Relaxed structures: ScVB4

Films of ScVB4 with (11-20) faces were cut to different thicknesses. Each has the bulk's composition, and bare surfaces. The in-plane lattice was held at the bulk's, and all atoms relaxed.

ScVB4 (P6/mmm), relaxed in PBEsol:
{"group": "P6/mmm", "cell": {"a": 3.021, "c": 6.54}, "sites": [["B", "4h", "1/3", "2/3", 0.2696], ["Sc", "1a", 0, 0, 0], ["V", "1b", 0, 0, 0.5]]}

The (11-20) surface of ScVB4 (P6/mmm), 4.5 Å film, relaxed in r2SCAN:
18
Lattice="6.6155 0 0 0 5.2487 0 0 0 16.0209" pbc="T T F"
Sc 0 2.624 6.308
B 1.898 0.848 6.522
B 4.718 0.848 6.522
B 1.898 4.401 6.522
B 4.718 4.401 6.522
V 3.308 2.624 6.619
Sc 0 0 8.01
V 3.308 0 8.01
B 1.759 1.753 8.01
B 4.857 1.753 8.01
B 1.759 3.496 8.01
B 4.857 3.496 8.01
V 3.308 2.624 9.402
B 1.898 0.848 9.499
B 4.718 0.848 9.499
B 1.898 4.401 9.499
B 4.718 4.401 9.499
Sc 0 2.624 9.713

The (11-20) surface of ScVB4 (P6/mmm), 4.5 Å film, relaxed in PBEsol:
18
Lattice="6.5405 0 0 0 5.2323 0 0 0 16.0209" pbc="T T F"
Sc 0 2.616 6.334
B 1.872 0.847 6.529
B 4.669 0.847 6.529
B 1.872 4.385 6.529
B 4.669 4.385 6.529
V 3.27 2.616 6.632
Sc 0 0 8.01
V 3.27 0 8.01
B 1.733 1.748 8.01
B 4.808 1.748 8.01
B 1.733 3.484 8.01
B 4.808 3.484 8.01
V 3.27 2.616 9.389
B 1.872 0.847 9.492
B 4.669 0.847 9.492
B 1.872 4.385 9.492
B 4.669 4.385 9.492
Sc 0 2.616 9.687

The (11-20) surface of ScVB4 (P6/mmm), 6.0 Å film, relaxed in r2SCAN:
24
Lattice="6.6155 0 0 0 5.2487 0 0 0 17.5313" pbc="T T F"
Sc 0 2.624 6.306
B 1.972 0.85 6.502
B 4.644 0.85 6.502
B 1.972 4.399 6.502
B 4.644 4.399 6.502
V 3.308 2.624 6.616
Sc 0 0 7.927
B 1.77 1.748 7.988
B 4.846 1.748 7.988
B 1.77 3.501 7.988
B 4.846 3.501 7.988
V 3.308 0 8.075
B 1.77 0.877 9.543
B 4.846 0.877 9.543
V 3.308 2.624 9.456
B 1.77 4.372 9.543
B 4.846 4.372 9.543
Sc 0 2.624 9.605
V 3.308 0 10.916
B 1.972 1.775 11.03
B 4.644 1.775 11.03
B 1.972 3.474 11.03
B 4.644 3.474 11.03
Sc 0 0 11.225

The (11-20) surface of ScVB4 (P6/mmm), 6.0 Å film, relaxed in PBEsol:
24
Lattice="6.5405 0 0 0 5.2323 0 0 0 17.5313" pbc="T T F"
Sc 0 2.616 6.329
B 1.958 0.851 6.509
B 4.583 0.851 6.509
B 1.958 4.381 6.509
B 4.583 4.381 6.509
V 3.27 2.616 6.632
Sc 0 0 7.923
B 1.742 1.742 7.992
B 4.799 1.742 7.992
B 1.742 3.491 7.992
B 4.799 3.491 7.992
V 3.27 0 8.087
V 3.27 2.616 9.444
B 1.742 0.875 9.539
B 4.799 0.875 9.539
B 1.742 4.358 9.539
B 4.799 4.358 9.539
Sc 0 2.616 9.609
V 3.27 0 10.899
B 1.958 1.765 11.022
B 4.583 1.765 11.022
B 1.958 3.467 11.022
B 4.583 3.467 11.022
Sc 0 0 11.202

The (11-20) surface of ScVB4 (P6/mmm), 7.6 Å film, relaxed in r2SCAN:
30
Lattice="6.6155 0 0 0 5.2487 0 0 0 19.0418" pbc="T T F"
Sc 0 2.624 6.285
B 1.992 0.851 6.498
B 4.624 0.851 6.498
B 1.992 4.397 6.498
B 4.624 4.397 6.498
V 3.308 2.624 6.651
Sc 0 0 7.912
B 1.774 1.75 7.986
B 4.841 1.75 7.986
B 1.774 3.498 7.986
B 4.841 3.498 7.986
V 3.308 0 8.084
B 1.755 0.878 9.521
B 4.86 0.878 9.521
Sc 0 2.624 9.521
V 3.308 2.624 9.521
B 1.755 4.371 9.521
B 4.86 4.371 9.521
V 3.308 0 10.958
Sc 0 0 11.129
B 1.774 1.75 11.056
B 4.841 1.75 11.056
B 1.774 3.498 11.056
B 4.841 3.498 11.056
V 3.308 2.624 12.391
B 1.992 0.851 12.544
B 4.624 0.851 12.544
B 1.992 4.397 12.544
B 4.624 4.397 12.544
Sc 0 2.624 12.756

The (11-20) surface of ScVB4 (P6/mmm), 7.6 Å film, relaxed in PBEsol:
30
Lattice="6.5405 0 0 0 5.2323 0 0 0 19.0418" pbc="T T F"
Sc 0 2.616 6.326
B 2.117 0.851 6.487
B 4.424 0.851 6.487
B 2.117 4.381 6.487
B 4.424 4.381 6.487
V 3.27 2.616 6.705
Sc 0 0 7.893
B 1.742 1.738 7.986
B 4.799 1.738 7.986
B 1.742 3.494 7.986
B 4.799 3.494 7.986
V 3.27 0 8.173
B 1.7 0.877 9.521
B 4.841 0.877 9.521
Sc 0 2.616 9.521
V 3.27 2.616 9.521
B 1.7 4.355 9.521
B 4.841 4.355 9.521
V 3.27 0 10.868
Sc 0 0 11.148
B 1.742 1.738 11.055
B 4.799 1.738 11.055
B 1.742 3.494 11.055
B 4.799 3.494 11.055
V 3.27 2.616 12.337
B 2.117 0.851 12.555
B 4.424 0.851 12.555
B 2.117 4.381 12.555
B 4.424 4.381 12.555
Sc 0 2.616 12.716

The (11-20) surface of ScVB4 (P6/mmm), 9.1 Å film, relaxed in r2SCAN:
36
Lattice="6.6155 0 0 0 5.2487 0 0 0 20.5522" pbc="T T F"
Sc 0 2.624 6.305
B 2.08 0.849 6.483
B 4.535 0.849 6.483
B 2.08 4.399 6.483
B 4.535 4.399 6.483
V 3.308 2.624 6.667
Sc 0 0 7.899
B 1.776 1.746 7.978
B 4.84 1.746 7.978
B 1.776 3.502 7.978
B 4.84 3.502 7.978
V 3.308 0 8.16
B 1.753 0.877 9.517
B 4.862 0.877 9.517
Sc 0 2.624 9.497
V 3.308 2.624 9.54
B 1.753 4.372 9.517
B 4.862 4.372 9.517
V 3.308 0 11.012
B 1.753 1.747 11.035
B 4.862 1.747 11.035
B 1.753 3.501 11.035
B 4.862 3.501 11.035
Sc 0 0 11.055
V 3.308 2.624 12.392
B 1.776 0.878 12.574
B 4.84 0.878 12.574
B 1.776 4.371 12.574
B 4.84 4.371 12.574
Sc 0 2.624 12.653
V 3.308 0 13.885
B 2.08 1.775 14.069
B 4.535 1.775 14.069
B 2.08 3.474 14.069
B 4.535 3.474 14.069
Sc 0 0 14.247

The (11-20) surface of ScVB4 (P6/mmm), 9.1 Å film, relaxed in PBEsol:
36
Lattice="6.5405 0 0 0 5.2323 0 0 0 20.5522" pbc="T T F"
Sc 0 2.616 6.343
B 2.176 0.847 6.484
B 4.364 0.847 6.484
B 2.176 4.386 6.484
B 4.364 4.386 6.484
V 3.27 2.616 6.726
Sc 0 0 7.871
B 1.749 1.737 7.985
B 4.792 1.737 7.985
B 1.749 3.495 7.985
B 4.792 3.495 7.985
V 3.27 0 8.218
B 1.714 0.875 9.521
B 4.826 0.875 9.521
Sc 0 2.616 9.483
V 3.27 2.616 9.549
B 1.714 4.357 9.521
B 4.826 4.357 9.521
V 3.27 0 11.003
B 1.714 1.741 11.031
B 4.826 1.741 11.031
B 1.714 3.491 11.031
B 4.826 3.491 11.031
Sc 0 0 11.07
V 3.27 2.616 12.334
B 1.749 0.879 12.567
B 4.792 0.879 12.567
B 1.749 4.353 12.567
B 4.792 4.353 12.567
Sc 0 2.616 12.682
V 3.27 0 13.826
B 2.176 1.769 14.068
B 4.364 1.769 14.068
B 2.176 3.463 14.068
B 4.364 3.463 14.068
Sc 0 0 14.209
